Relaxed surfaces of W2As3 (C2/m)

Miller indices refer to the conventional cell with roughly a = 13.4 Å, b = 3.3 Å, c = 9.6 Å, beta = 124.8°. A slab's termination, or an adsorbate's site, needn't be the most stable one. Unless it was free, the lattice is the bulk crystal's, which may come from another functional.

A (100) slab (12 As and 8 W atoms), relaxed in RPBE:
20
Lattice="3.3283 0 0 0 9.7382 0 0 0 23.9875" pbc="T T F"
As 0 7.315 7.246
As 1.664 0.428 7.448
As 1.664 4.228 7.81
W 0 2.331 8.295
W 1.664 6.553 9.128
W 0 9.009 9.197
W 1.664 3.411 10.326
As 0 1.489 10.676
As 0 5.42 10.786
As 1.664 8.314 11.001
As 1.664 3.397 12.986
As 0 6.291 13.201
As 0 0.484 13.311
W 1.664 8.3 13.662
W 0 2.702 14.79
W 1.664 5.158 14.86
W 0 9.38 15.693
As 1.664 7.483 16.177
As 1.664 1.545 16.539
As 0 4.396 16.741

A (100) slab with H added as an adsorbate (24 As, 1 H and 16 W atoms), relaxed in RPBE with the first 24 atoms held:
41
Lattice="6.6566 0 0 0 9.7382 0 0 0 23.9875" pbc="T T F"
As 0 7.315 5.996
As 3.328 7.315 5.996
As 1.664 0.428 6.198
As 4.992 0.428 6.198
As 1.664 4.228 6.56
As 4.992 4.228 6.56
W 0 2.331 7.045
W 3.328 2.331 7.045
W 1.664 6.553 7.878
W 4.992 6.553 7.878
W 0 9.009 7.947
W 3.328 9.009 7.947
W 1.664 3.411 9.076
W 4.992 3.411 9.076
As 0 1.489 9.426
As 3.328 1.489 9.426
As 0 5.42 9.536
As 3.328 5.42 9.536
As 1.664 8.314 9.751
As 4.992 8.314 9.751
As 1.664 3.397 11.736
As 4.992 3.397 11.736
As 0 6.291 11.951
As 3.328 6.291 11.951
As 3.332 0.477 12.085
As 6.653 0.477 12.085
W 1.664 8.293 12.437
W 4.992 8.292 12.42
W 0.031 2.718 13.544
W 3.297 2.718 13.544
W 1.664 5.129 13.607
W 4.992 5.152 13.617
W 0.059 9.333 14.471
W 3.269 9.333 14.471
As 4.992 7.473 14.941
As 1.664 7.426 14.952
As 4.992 1.493 15.112
As 1.664 1.525 15.335
As 0.012 4.412 15.494
As 3.316 4.412 15.494
H 4.992 1.946 16.57

A (100) slab with H added as an adsorbate (24 As, 1 H and 16 W atoms), relaxed in RPBE with the first 24 atoms held:
41
Lattice="6.6566 0 0 0 9.7382 0 0 0 23.9875" pbc="T T F"
As 0 7.315 5.996
As 3.328 7.315 5.996
As 1.664 0.428 6.198
As 4.992 0.428 6.198
As 1.664 4.228 6.56
As 4.992 4.228 6.56
W 0 2.331 7.045
W 3.328 2.331 7.045
W 1.664 6.553 7.878
W 4.992 6.553 7.878
W 0 9.009 7.947
W 3.328 9.009 7.947
W 1.664 3.411 9.076
W 4.992 3.411 9.076
As 0 1.489 9.426
As 3.328 1.489 9.426
As 0 5.42 9.536
As 3.328 5.42 9.536
As 1.664 8.314 9.751
As 4.992 8.314 9.751
As 1.664 3.397 11.736
As 4.992 3.397 11.736
As 0 6.291 11.951
As 3.328 6.291 11.951
As 0 0.493 12.033
As 3.328 0.492 12.06
W 1.66 8.303 12.398
W 4.996 8.303 12.398
W 3.328 2.711 13.525
W 0 2.677 13.561
W 1.661 5.161 13.607
W 4.995 5.161 13.607
W 3.328 9.407 14.439
W 0 9.419 14.512
As 1.677 7.5 14.901
As 4.98 7.5 14.901
As 1.694 1.583 15.334
As 4.962 1.583 15.334
As 0 4.396 15.481
As 3.328 4.401 15.483
H 0 9.26 16.247

A (100) slab with OH added as an adsorbate (24 As, 1 H, 1 O and 16 W atoms), relaxed in RPBE with the first 24 atoms held:
42
Lattice="6.6566 0 0 0 9.7382 0 0 0 23.9875" pbc="T T F"
As 0 7.315 5.996
As 3.328 7.315 5.996
As 1.664 0.428 6.198
As 4.992 0.428 6.198
As 1.664 4.228 6.56
As 4.992 4.228 6.56
W 0 2.331 7.045
W 3.328 2.331 7.045
W 1.664 6.553 7.878
W 4.992 6.553 7.878
W 0 9.009 7.947
W 3.328 9.009 7.947
W 1.664 3.411 9.076
W 4.992 3.411 9.076
As 0 1.489 9.426
As 3.328 1.489 9.426
As 0 5.42 9.536
As 3.328 5.42 9.536
As 1.664 8.314 9.751
As 4.992 8.314 9.751
As 1.664 3.397 11.736
As 4.992 3.397 11.736
As 0 6.291 11.951
As 3.328 6.291 11.951
As 3.351 0.484 12.077
As 0.007 0.458 12.206
W 1.695 8.296 12.431
W 5.005 8.296 12.412
W 3.323 2.717 13.497
W 6.653 2.673 13.581
W 1.652 5.153 13.595
W 4.985 5.155 13.599
W 3.251 9.413 14.47
W 6.627 9.356 14.733
As 1.649 7.441 14.901
As 4.918 7.466 14.885
As 1.749 1.658 15.337
As 4.895 1.653 15.302
As 3.317 4.397 15.482
As 6.646 4.429 15.491
O 0.014 9.501 16.703
H 5.837 9.563 17.199

A (100) slab with OH added as an adsorbate (24 As, 1 H, 1 O and 16 W atoms), relaxed in RPBE with the first 24 atoms held:
42
Lattice="6.6566 0 0 0 9.7382 0 0 0 23.9875" pbc="T T F"
As 0 7.315 5.996
As 3.328 7.315 5.996
As 1.664 0.428 6.198
As 4.992 0.428 6.198
As 1.664 4.228 6.56
As 4.992 4.228 6.56
W 0 2.331 7.045
W 3.328 2.331 7.045
W 1.664 6.553 7.878
W 4.992 6.553 7.878
W 0 9.009 7.947
W 3.328 9.009 7.947
W 1.664 3.411 9.076
W 4.992 3.411 9.076
As 0 1.489 9.426
As 3.328 1.489 9.426
As 0 5.42 9.536
As 3.328 5.42 9.536
As 1.664 8.314 9.751
As 4.992 8.314 9.751
As 1.664 3.397 11.736
As 4.992 3.397 11.736
As 0 6.291 11.951
As 3.328 6.291 11.951
As 0 0.478 12.083
As 3.321 0.479 12.081
W 1.66 8.293 12.414
W 4.987 8.293 12.435
W 6.623 2.715 13.549
W 3.362 2.712 13.551
W 4.994 5.128 13.605
W 1.662 5.156 13.611
W 3.408 9.324 14.462
W 6.61 9.328 14.468
As 1.678 7.47 14.933
As 5.012 7.421 14.957
As 1.672 1.47 15.096
As 4.999 1.517 15.349
As 3.349 4.429 15.487
As 6.644 4.42 15.49
O 1.681 1.676 16.914
H 2.002 2.577 17.118
